Relaxed surfaces of MgHg2CdTe4 (I-42m)

Miller indices refer to the conventional cell with roughly a = 6.6 Å, c = 13.2 Å. A slab's termination, or an adsorbate's site, needn't be the most stable one. Unless it was free, the lattice is the bulk crystal's, which may come from another functional.

A (001) slab (3 Cd, 6 Hg, 3 Mg and 12 Te atoms), relaxed in r2SCAN+rVV10 with the first 10 atoms held:
24
Lattice="6.5126 0 0 0 6.5126 0 0 0 33.8105" pbc="T T F"
Hg 3.256 0 13.667
Hg 0 3.256 13.667
Te 4.901 1.612 15.311
Te 1.612 4.901 15.311
Mg 0 0 16.905
Cd 3.256 3.256 16.905
Te 1.612 1.612 18.499
Te 4.901 4.901 18.499
Hg 3.256 0 20.144
Hg 0 3.256 20.144
Hg 0 3.256 8.641
Te 4.637 1.41 8.744
Te 1.876 5.102 8.744
Cd 0 0 10.408
Mg 3.256 3.256 10.401
Te 1.636 1.656 12.02
Te 4.877 4.856 12.02
Te 4.877 1.656 21.79
Te 1.636 4.856 21.79
Cd 0 0 23.402
Mg 3.256 3.256 23.409
Te 1.876 1.41 25.066
Te 4.637 5.102 25.066
Hg 0 3.256 25.17
